Relaxed crystal structures

Mg3Hf5O13 (R-3), relaxed in r2SCAN:
{"group": "R-3", "cell": {"a": 14.232, "c": 8.261}, "sites": [["Hf", "3b", 0, 0, 0.5], ["Hf", "9d", 0.5, 0, 0.5], ["Hf", "18f", 0.1037, 0.1691, 0.1661], ["Mg", "18f", 0.7593, 0.0038, 0.4857], ["O", "18f", 0.9041, 0.0733, 0.5981], ["O", "18f", 0.1733, 0.0616, 0.1039], ["O", "18f", 0.2026, 0.343, 0.5857], ["O", "18f", 0.0703, 0.671, 0.903], ["O", "6c", 0, 0, 0.2316]]}

Ce3Y5O13 (R-3), relaxed in r2SCAN:
{"group": "R-3", "cell": {"a": 15.272, "c": 9.284}, "sites": [["Y", "3b", 0, 0, 0.5], ["Y", "9d", 0.5, 0, 0.5], ["Ce", "18f", 0.0964, 0.1651, 0.1594], ["Y", "18f", 0.7675, 0.0123, 0.48], ["O", "18f", 0.9116, 0.0794, 0.5993], ["O", "18f", 0.1736, 0.0666, 0.0957], ["O", "18f", 0.1884, 0.3287, 0.5878], ["O", "18f", 0.0676, 0.669, 0.9072], ["O", "6c", 0, 0, 0.2365]]}

Mg3Hf5O13 (P1), relaxed in r2SCAN:
{"group": "P1", "cell": {"a": 5.827, "b": 5.331, "c": 18.347, "alpha": 90.4, "beta": 95.48, "gamma": 62.54}, "sites": [["Mg", "1a", 0.06, 0.97, 0.005], ["Mg", "1a", 0.7861, 0.0973, 0.1643], ["Mg", "1a", 0.6701, 0.661, 0.3811], ["Mg", "1a", 0.395, 0.7954, 0.5445], ["Mg", "1a", 0.2752, 0.348, 0.7748], ["Mg", "1a", 0.0755, 0.9588, 0.8445], ["Hf", "1a", 0.9255, 0.5268, 0.0844], ["Hf", "1a", 0.5384, 0.224, 0.4652], ["Hf", "1a", 0.3639, 0.8031, 0.1885], ["Hf", "1a", 0.2308, 0.3787, 0.2744], ["Hf", "1a", 0.0946, 0.954, 0.359], ["Hf", "1a", 0.9737, 0.5002, 0.5685], ["Hf", "1a", 0.8469, 0.0723, 0.658], ["Hf", "1a", 0.6861, 0.6566, 0.7308], ["Hf", "1a", 0.6569, 0.6625, 0.8951], ["Hf", "1a", 0.4799, 0.2584, 0.9715], ["O", "1a", 0.2104, 0.2404, 0.0261], ["O", "1a", 0.1188, 0.7735, 0.1052], ["O", "1a", 0.0825, 0.2551, 0.1779], ["O", "1a", 0.0381, 0.8145, 0.2533], ["O", "1a", 0.9472, 0.3635, 0.3302], ["O", "1a", 0.8147, 0.933, 0.4055], ["O", "1a", 0.7364, 0.4625, 0.4845], ["O", "1a", 0.6947, 0.9489, 0.5589], ["O", "1a", 0.6403, 0.509, 0.6298], ["O", "1a", 0.5494, 0.0716, 0.7121], ["O", "1a", 0.437, 0.6336, 0.7962], ["O", "1a", 0.3839, 0.1026, 0.8755], ["O", "1a", 0.3194, 0.6755, 0.9408], ["O", "1a", 0.7197, 0.3022, 0.0597], ["O", "1a", 0.6431, 0.8242, 0.1415], ["O", "1a", 0.5107, 0.393, 0.2163], ["O", "1a", 0.4209, 0.9417, 0.294], ["O", "1a", 0.3757, 0.5022, 0.3698], ["O", "1a", 0.3365, -0.01, 0.4423], ["O", "1a", 0.2519, 0.5214, 0.5215], ["O", "1a", 0.1216, 0.0891, 0.598], ["O", "1a", 0.0245, 0.6397, 0.677], ["O", "1a", -0.0273, 0.2105, 0.7507], ["O", "1a", 0.9068, 0.6792, 0.8259], ["O", "1a", 0.8168, 0.2364, 0.9154], ["O", "1a", 0.7696, 0.8069, 0.9884]]}

Mg3Hf5O13 (P-1), relaxed in r2SCAN:
{"group": "P-1", "cell": {"a": 7.723, "b": 5.303, "c": 12.306, "alpha": 77.36, "beta": 88.76, "gamma": 89.92}, "sites": [["Mg", "2i", 0.1329, 0.4503, 0.1035], ["Mg", "2i", 0.3352, 0.9324, 0.1338], ["Mg", "2i", 0.5826, 0.8349, 0.3249], ["Hf", "2i", 0.783, 0.2969, 0.388], ["Hf", "2i", 0.6273, 0.4532, 0.0993], ["Hf", "2i", 0.8369, 0.9324, 0.1298], ["Hf", "2i", 0.0973, 0.834, 0.3255], ["Hf", "2i", 0.3021, 0.3021, 0.3885], ["O", "2i", 0.2499, 0.7968, -0.0017], ["O", "2i", 0.3933, 0.3198, 0.0682], ["O", "2i", 0.5789, 0.7758, 0.1573], ["O", "2i", 0.7186, 0.1849, 0.2314], ["O", "2i", 0.8585, 0.6888, 0.2981], ["O", "2i", 0.0341, 0.1595, 0.3804], ["O", "2i", 0.1821, 0.5905, 0.4644], ["O", "2i", 0.3158, 0.0553, 0.5421], ["O", "2i", 0.4614, 0.5427, 0.6219], ["O", "2i", 0.6519, 0.985, 0.6966], ["O", "2i", 0.7788, 0.4216, 0.7585], ["O", "2i", 0.926, 0.9408, 0.8418], ["O", "2i", 0.1137, 0.383, 0.9299]]}

Ba3Hf5O13 (I-4m2), relaxed in r2SCAN:
{"group": "I-4m2", "cell": {"a": 4.132, "c": 35.192}, "sites": [["Hf", "2a", 0, 0, 0], ["Hf", "4f", 0, 0.5, 0.071], ["Hf", "4f", 0, 0.5, 0.1903], ["Ba", "2d", 0, 0.5, 0.75], ["Ba", "4f", 0, 0.5, 0.8693], ["O", "2c", 0, 0.5, 0.25], ["O", "4f", 0, 0.5, 0.0112], ["O", "4f", 0, 0.5, 0.1306], ["O", "4e", 0, 0, 0.061], ["O", "4e", 0, 0, 0.5785], ["O", "4e", 0, 0, 0.1893], ["O", "4e", 0, 0, 0.6914]]}

Ba3Hf5O13 (Pmma), relaxed in r2SCAN:
{"group": "Pmma", "cell": {"a": 4.137, "b": 4.131, "c": 35.153}, "sites": [["Hf", "2e", 0.25, 0, 0.0353], ["Hf", "2e", 0.25, 0, 0.1541], ["Hf", "2e", 0.25, 0, 0.2735], ["Hf", "2e", 0.25, 0, 0.3928], ["Hf", "2f", 0.25, 0.5, 0.4643], ["Ba", "2f", 0.25, 0.5, 0.906], ["Ba", "2f", 0.25, 0.5, 0.7863], ["Ba", "2f", 0.25, 0.5, 0.6667], ["O", "2e", 0.25, 0, 0.9734], ["O", "2f", 0.25, 0.5, 0.042], ["O", "2e", 0.25, 0, 0.0942], ["O", "2e", 0.25, 0, 0.8469], ["O", "2f", 0.25, 0.5, 0.1551], ["O", "2e", 0.25, 0, 0.2138], ["O", "2f", 0.25, 0.5, 0.2745], ["O", "2e", 0.25, 0, 0.7275], ["O", "2e", 0.25, 0, 0.3333], ["O", "2f", 0.25, 0.5, 0.4027], ["O", "2e", 0.25, 0, 0.6144], ["O", "2e", 0.25, 0, 0.4528], ["O", "2f", 0.25, 0.5, 0.5235]]}

Cd3Hf5O13 (R-3), relaxed in r2SCAN:
{"group": "R-3", "cell": {"a": 14.646, "c": 8.606}, "sites": [["Hf", "3b", 0, 0, 0.5], ["Hf", "9d", 0.5, 0, 0.5], ["Hf", "18f", 0.1026, 0.1633, 0.1522], ["Cd", "18f", 0.7663, 0.0119, 0.4908], ["O", "18f", 0.9209, 0.0681, 0.6183], ["O", "18f", 0.1798, 0.0559, 0.1019], ["O", "18f", 0.1964, 0.3422, 0.5893], ["O", "18f", 0.0815, 0.675, 0.8875], ["O", "6c", 0, 0, 0.1602]]}

Y5Th3O13 (R-3), relaxed in BEEF-vdW:
{"group": "R-3", "cell": {"a": 15.484, "c": 9.521}, "sites": [["Y", "3b", 0, 0, 0.5], ["Y", "9d", 0.5, 0, 0.5], ["Th", "18f", 0.0945, 0.1688, 0.1639], ["Y", "18f", 0.7641, 0.0088, 0.4833], ["O", "18f", 0.9103, 0.079, 0.5949], ["O", "18f", 0.172, 0.0728, 0.0933], ["O", "18f", 0.1862, 0.3308, 0.5861], ["O", "18f", 0.0689, 0.6682, 0.9119], ["O", "6c", 0, 0, 0.2421]]}

Mg3Sn5O13 (P-1), relaxed in BEEF-vdW:
{"group": "P-1", "cell": {"a": 5.834, "b": 5.399, "c": 18.568, "alpha": 89.48, "beta": 94.61, "gamma": 62.16}, "sites": [["Mg", "2i", 0.3939, 0.7945, 0.037], ["Mg", "2i", 0.2935, 0.3484, 0.2678], ["Mg", "2i", 0.0004, 0.5088, 0.4222], ["Sn", "2i", 0.9769, 0.5147, 0.08], ["Sn", "2i", 0.8403, 0.0793, 0.1548], ["Sn", "2i", 0.7125, 0.6326, 0.2411], ["Sn", "2i", 0.1471, 0.9247, 0.3479], ["Sn", "2i", 0.5788, 0.2198, 0.4577], ["O", "2i", 0.2441, 0.2338, 0.0154], ["O", "2i", 0.13, 0.7798, 0.0999], ["O", "2i", 0.047, 0.3108, 0.1804], ["O", "2i", -0.0113, 0.8013, 0.2519], ["O", "2i", 0.954, 0.3587, 0.3258], ["O", "2i", 0.8563, 0.9251, 0.4033], ["O", "2i", 0.7425, 0.4794, 0.4861], ["O", "2i", 0.6986, 0.9526, 0.5551], ["O", "2i", 0.6543, 0.5101, 0.6312], ["O", "2i", 0.5684, 0.0667, 0.7089], ["O", "2i", 0.4375, 0.6283, 0.787], ["O", "2i", 0.3541, 0.1636, 0.8648], ["O", "2i", 0.2913, 0.6502, 0.9396]]}

Al5Ti3O13 (P-1), relaxed in BEEF-vdW:
{"group": "P-1", "cell": {"a": 5.394, "b": 4.983, "c": 17.167, "alpha": 89.94, "beta": 93.61, "gamma": 62.63}, "sites": [["Al", "2i", 0.414, 0.7936, 0.0398], ["Al", "2i", 0.2805, 0.3547, 0.2593], ["Al", "2i", 0.0218, 0.4868, 0.4185], ["Al", "2i", 0.9824, 0.5223, 0.0773], ["Ti", "2i", 0.8394, 0.0833, 0.1491], ["Al", "2i", 0.7139, 0.6356, 0.2335], ["Ti", "2i", 0.1522, 0.9208, 0.3376], ["Ti", "2i", 0.5914, 0.19, 0.4594], ["O", "2i", 0.2436, 0.227, 0.0155], ["O", "2i", 0.1405, 0.7775, 0.0949], ["O", "2i", 0.0496, 0.321, 0.1737], ["O", "2i", 0.993, 0.7886, 0.2476], ["O", "2i", 0.9393, 0.3716, 0.3214], ["O", "2i", 0.8549, 0.9013, 0.4026], ["O", "2i", 0.7637, 0.4723, 0.4848], ["O", "2i", 0.7174, 0.9448, 0.5608], ["O", "2i", 0.6538, 0.5206, 0.6361], ["O", "2i", 0.5641, 0.0585, 0.7181], ["O", "2i", 0.4408, 0.621, 0.7876], ["O", "2i", 0.3559, 0.1699, 0.8703], ["O", "2i", 0.3056, 0.6493, 0.9451]]}

Ca3Zr5O13 (P-1), relaxed in r2SCAN:
{"group": "P-1", "cell": {"a": 6.066, "b": 5.56, "c": 19.283, "alpha": 89.4, "beta": 96.98, "gamma": 61.73}, "sites": [["Ca", "2i", 0.3969, 0.7935, 0.0402], ["Ca", "2i", 0.3399, 0.3242, 0.2691], ["Ca", "2i", -0.0298, 0.523, 0.4167], ["Zr", "2i", 0.9953, 0.5001, 0.0814], ["Zr", "2i", 0.8629, 0.0696, 0.1553], ["Zr", "2i", 0.7326, 0.6262, 0.2371], ["Zr", "2i", 0.1607, 0.9163, 0.348], ["Zr", "2i", 0.5835, 0.2194, 0.4604], ["O", "2i", 0.23, 0.2645, 0.0142], ["O", "2i", 0.1293, 0.7616, 0.1054], ["O", "2i", 0.0664, 0.2906, 0.1767], ["O", "2i", 0.9881, 0.8132, 0.2561], ["O", "2i", 0.983, 0.3315, 0.314], ["O", "2i", 0.8569, 0.9802, 0.4024], ["O", "2i", 0.7307, 0.4684, 0.4894], ["O", "2i", 0.6789, 0.9688, 0.5575], ["O", "2i", 0.656, 0.5007, 0.624], ["O", "2i", 0.5312, 0.137, 0.7057], ["O", "2i", 0.4044, 0.6231, 0.7952], ["O", "2i", 0.3201, 0.1745, 0.8634], ["O", "2i", 0.2621, 0.6701, 0.935]]}
